Relaxed surfaces of Zn3Ni2Sn (Fd-3m)

Miller indices refer to the conventional cell with roughly a = 11.0 Å. A slab's termination, or an adsorbate's site, needn't be the most stable one. Unless it was free, the lattice is the bulk crystal's, which may come from another functional.

A (100) slab (16 Ni, 8 Sn and 24 Zn atoms), relaxed in RPBE with the first 19 atoms held:
48
Lattice="8.092 0 0 0 8.092 0 0 0 24.9135" pbc="T T F"
Zn 2.023 4.046 10.811
Ni 4.52 4.046 11.096
Ni 7.618 4.046 11.096
Sn 6.069 2.023 11.431
Sn 6.069 6.069 11.431
Ni 4.52 0 11.767
Ni 7.618 0 11.767
Zn 2.023 0 12.052
Zn 0.573 2.596 12.862
Zn 3.473 2.596 12.862
Zn 0.573 5.496 12.862
Zn 3.473 5.496 12.862
Zn 6.069 4.046 13.672
Ni 6.069 1.549 13.957
Ni 6.069 6.543 13.957
Sn 0 0 14.292
Sn 4.046 0 14.292
Ni 2.023 1.549 14.627
Ni 2.023 6.543 14.627
Zn 4.295 1.294 7.703
Zn 7.843 1.294 7.703
Zn 4.295 6.798 7.703
Zn 7.843 6.798 7.703
Zn 2.023 0 7.925
Sn 4.063 4.046 8.205
Sn 8.075 4.046 8.205
Ni 2.023 2.5 8.342
Ni 2.023 5.592 8.342
Ni 6.069 2.622 8.96
Ni 6.069 5.47 8.96
Zn 6.069 0 9.273
Zn 0.648 1.649 10.25
Zn 3.398 1.649 10.25
Zn 0.648 6.443 10.25
Zn 3.398 6.443 10.25
Zn 2.023 4.046 14.964
Zn 4.534 2.335 15.834
Zn 7.603 2.335 15.834
Zn 4.534 5.757 15.834
Zn 7.603 5.757 15.834
Ni 0.601 0 16.721
Ni 3.445 0 16.721
Zn 6.069 0 16.825
Ni 0.63 4.046 17.171
Ni 3.416 4.046 17.171
Zn 6.069 4.046 17.187
Sn 2.023 1.95 17.555
Sn 2.023 6.142 17.555

A (100) slab (16 Ni, 8 Sn and 24 Zn atoms), relaxed in RPBE with the first 33 atoms held:
48
Lattice="8.092 0 0 0 8.092 0 0 0 24.9135" pbc="T T F"
Zn 4.295 1.294 6.453
Zn 7.843 1.294 6.453
Zn 4.295 6.798 6.453
Zn 7.843 6.798 6.453
Zn 2.023 0 6.675
Sn 4.063 4.046 6.955
Sn 8.075 4.046 6.955
Ni 2.023 2.5 7.092
Ni 2.023 5.592 7.092
Ni 6.069 2.622 7.71
Ni 6.069 5.47 7.71
Zn 6.069 0 8.023
Zn 0.648 1.649 9
Zn 3.398 1.649 9
Zn 0.648 6.443 9
Zn 3.398 6.443 9
Zn 2.023 4.046 9.561
Ni 4.52 4.046 9.846
Ni 7.618 4.046 9.846
Sn 6.069 2.023 10.181
Sn 6.069 6.069 10.181
Ni 4.52 0 10.517
Ni 7.618 0 10.517
Zn 2.023 0 10.802
Zn 0.573 2.596 11.612
Zn 3.473 2.596 11.612
Zn 0.573 5.496 11.612
Zn 3.473 5.496 11.612
Zn 6.069 4.046 12.422
Ni 6.069 1.549 12.707
Ni 6.069 6.543 12.707
Sn 0 0 13.042
Sn 4.046 0 13.042
Ni 2.023 1.577 13.519
Ni 2.023 6.515 13.519
Zn 2.023 4.046 13.709
Zn 4.538 2.33 14.597
Zn 7.6 2.33 14.597
Zn 4.538 5.762 14.597
Zn 7.6 5.762 14.597
Ni 0.619 0 15.469
Ni 3.427 0 15.469
Zn 6.069 0 15.575
Ni 0.649 4.046 15.916
Ni 3.397 4.046 15.916
Zn 6.069 4.046 15.942
Sn 2.023 1.945 16.366
Sn 2.023 6.147 16.366

A (100) slab with H added as an adsorbate (1 H, 16 Ni, 8 Sn and 24 Zn atoms), relaxed in RPBE with the first 33 atoms held:
49
Lattice="8.092 0 0 0 8.092 0 0 0 24.9135" pbc="T T F"
Zn 4.295 1.294 6.453
Zn 7.843 1.294 6.453
Zn 4.295 6.798 6.453
Zn 7.843 6.798 6.453
Zn 2.023 0 6.675
Sn 4.063 4.046 6.955
Sn 8.075 4.046 6.955
Ni 2.023 2.5 7.092
Ni 2.023 5.592 7.092
Ni 6.069 2.622 7.71
Ni 6.069 5.47 7.71
Zn 6.069 0 8.023
Zn 0.648 1.649 9
Zn 3.398 1.649 9
Zn 0.648 6.443 9
Zn 3.398 6.443 9
Zn 2.023 4.046 9.561
Ni 4.52 4.046 9.846
Ni 7.618 4.046 9.846
Sn 6.069 2.023 10.181
Sn 6.069 6.069 10.181
Ni 4.52 0 10.517
Ni 7.618 0 10.517
Zn 2.023 0 10.802
Zn 0.573 2.596 11.612
Zn 3.473 2.596 11.612
Zn 0.573 5.496 11.612
Zn 3.473 5.496 11.612
Zn 6.069 4.046 12.422
Ni 6.069 1.549 12.707
Ni 6.069 6.543 12.707
Sn 0 0 13.042
Sn 4.046 0 13.042
Ni 2.031 1.568 13.519
Ni 2.031 6.524 13.519
Zn 1.873 4.046 13.724
Zn 4.427 2.506 14.374
Zn 4.427 5.586 14.374
Zn 7.573 2.341 14.6
Zn 7.573 5.751 14.6
Ni 0.593 0 15.475
Ni 3.423 0 15.504
Zn 6.15 0 15.5
Ni 3.329 4.046 15.893
Ni 0.551 4.046 15.98
Zn 5.991 4.046 15.957
Sn 1.98 1.951 16.35
Sn 1.98 6.141 16.35
H 4.678 0 16.473

A (100) slab with H added as an adsorbate (1 H, 16 Ni, 8 Sn and 24 Zn atoms), relaxed in RPBE with the first 32 atoms held:
49
Lattice="8.092 0 0 0 8.092 0 0 0 24.9135" pbc="T T F"
Sn 2.023 1.95 6.109
Sn 2.023 6.142 6.109
Ni 0.63 4.046 6.493
Ni 3.416 4.046 6.493
Zn 6.069 4.046 6.477
Zn 6.069 0 6.839
Ni 0.601 0 6.942
Ni 3.445 0 6.942
Zn 4.534 2.335 7.829
Zn 7.603 2.335 7.829
Zn 4.534 5.757 7.829
Zn 7.603 5.757 7.829
Zn 2.023 4.046 8.7
Ni 2.023 1.549 9.036
Ni 2.023 6.543 9.036
Sn 0 0 9.371
Sn 4.046 0 9.371
Ni 6.069 1.549 9.706
Ni 6.069 6.543 9.706
Zn 6.069 4.046 9.991
Zn 0.573 2.596 10.802
Zn 3.473 2.596 10.802
Zn 0.573 5.496 10.802
Zn 3.473 5.496 10.802
Zn 2.023 0 11.612
Ni 4.52 0 11.897
Ni 7.618 0 11.897
Sn 6.069 2.023 12.232
Sn 6.069 6.069 12.232
Ni 4.52 4.046 12.567
Ni 7.618 4.046 12.567
Zn 2.023 4.046 12.852
Zn 0.669 1.671 13.346
Zn 0.669 6.421 13.346
Zn 3.453 1.631 13.514
Zn 3.453 6.461 13.514
Zn 5.833 0 14.321
Ni 5.831 2.633 14.707
Ni 5.831 5.459 14.707
Ni 1.9 2.493 15.319
Ni 1.901 5.598 15.319
Zn 1.806 0 15.436
Sn 7.917 4.046 15.389
Sn 3.897 4.046 15.599
Zn 7.639 1.296 15.831
Zn 7.639 6.795 15.831
Zn 4.177 1.326 16.141
Zn 4.176 6.765 16.141
H 4.373 0 17.252

A (100) slab with H added as an adsorbate (1 H, 16 Ni, 8 Sn and 24 Zn atoms), relaxed in RPBE with the first 32 atoms held:
49
Lattice="8.092 0 0 0 8.092 0 0 0 24.9135" pbc="T T F"
Sn 2.023 1.95 6.109
Sn 2.023 6.142 6.109
Ni 0.63 4.046 6.493
Ni 3.416 4.046 6.493
Zn 6.069 4.046 6.477
Zn 6.069 0 6.839
Ni 0.601 0 6.942
Ni 3.445 0 6.942
Zn 4.534 2.335 7.829
Zn 7.603 2.335 7.829
Zn 4.534 5.757 7.829
Zn 7.603 5.757 7.829
Zn 2.023 4.046 8.7
Ni 2.023 1.549 9.036
Ni 2.023 6.543 9.036
Sn 0 0 9.371
Sn 4.046 0 9.371
Ni 6.069 1.549 9.706
Ni 6.069 6.543 9.706
Zn 6.069 4.046 9.991
Zn 0.573 2.596 10.802
Zn 3.473 2.596 10.802
Zn 0.573 5.496 10.802
Zn 3.473 5.496 10.802
Zn 2.023 0 11.612
Ni 4.52 0 11.897
Ni 7.618 0 11.897
Sn 6.069 2.023 12.232
Sn 6.069 6.069 12.232
Ni 4.52 4.046 12.567
Ni 7.618 4.046 12.567
Zn 2.023 4.046 12.852
Zn 0.668 1.631 13.393
Zn 3.427 1.678 13.412
Zn 0.658 6.465 13.443
Zn 3.37 6.433 13.457
Zn 6.08 0.018 14.399
Ni 5.995 2.675 14.686
Ni 6.054 5.5 14.721
Ni 2.016 2.525 15.29
Sn 8.07 4.046 15.339
Sn 4.008 4.114 15.477
Ni 1.963 5.708 15.528
Zn 2.038 0.084 15.665
Zn 7.796 1.336 15.941
Zn 4.31 1.346 15.977
Zn 7.81 6.838 16.008
Zn 4.313 6.856 15.986
H 1.332 6.204 16.878
